Relaxed crystal structures

ScCoGa4 (Cmcm), relaxed in r2SCAN:
{"group": "Cmcm", "cell": {"a": 3.982, "b": 14.829, "c": 6.371}, "sites": [["Sc", "4c", 0, 0.3743, 0.25], ["Co", "4c", 0, 0.7226, 0.25], ["Ga", "4a", 0, 0, 0], ["Ga", "4c", 0, 0.5669, 0.25], ["Ga", "8f", 0, 0.1844, 0.0478]]}

Sc8Co8Ga39 (I4/mmm), no spin, relaxed in r2SCAN:
{"group": "I4/mmm", "cell": {"a": 11.584, "c": 13.084}, "sites": [["Sc", "8i", 0.254, 0, 0], ["Sc", "8j", 0.2502, 0.5, 0], ["Co", "16n", 0, 0.2497, 0.2498], ["Ga", "2b", 0, 0, 0.5], ["Ga", "4c", 0, 0.5, 0], ["Ga", "8h", 0.2477, 0.2477, 0], ["Ga", "16m", 0.12, 0.12, 0.148], ["Ga", "16m", 0.3746, 0.3746, 0.1539], ["Ga", "32o", 0.3743, 0.1257, 0.1522]]}

Nd4Mg3Co2 (P2/m), relaxed in LDA:
{"group": "P2/m", "cell": {"a": 7.476, "b": 3.701, "c": 8.125, "beta": 109.96}, "sites": [["Nd", "2m", 0.095, 0, 0.7215], ["Nd", "2m", 0.3979, 0, 0.1765], ["Mg", "1b", 0, 0.5, 0], ["Mg", "2n", 0.2967, 0.5, 0.5023], ["Co", "2n", 0.3451, 0.5, 0.8906]]}

Sc5Co (C2/m), relaxed in r2SCAN:
{"group": "C2/m", "cell": {"a": 11.191, "b": 3.321, "c": 14.434, "beta": 93.09}, "sites": [["Sc", "4i", 0.2033, 0, 0.2405], ["Sc", "4i", 0.3595, 0, 0.5632], ["Sc", "4i", 0.3627, 0, 0.9521], ["Sc", "4i", 0.0953, 0, 0.6334], ["Sc", "4i", 0.0698, 0, 0.8516], ["Co", "4i", 0.53, 0, 0.2738]]}

TbCoGa4Ge (P4/mmm), relaxed in r2SCAN:
{"group": "P4/mmm", "cell": {"a": 4.177, "c": 6.869}, "sites": [["Tb", "1a", 0, 0, 0], ["Co", "1b", 0, 0, 0.5], ["Ga", "4i", 0, 0.5, 0.3152], ["Ge", "1c", 0.5, 0.5, 0]]}

TbCoGa5 (P4/mmm), no spin, relaxed in r2SCAN:
{"group": "P4/mmm", "cell": {"a": 4.186, "c": 6.765}, "sites": [["Tb", "1a", 0, 0, 0], ["Co", "1b", 0, 0, 0.5], ["Ga", "4i", 0, 0.5, 0.3123], ["Ga", "1c", 0.5, 0.5, 0]]}
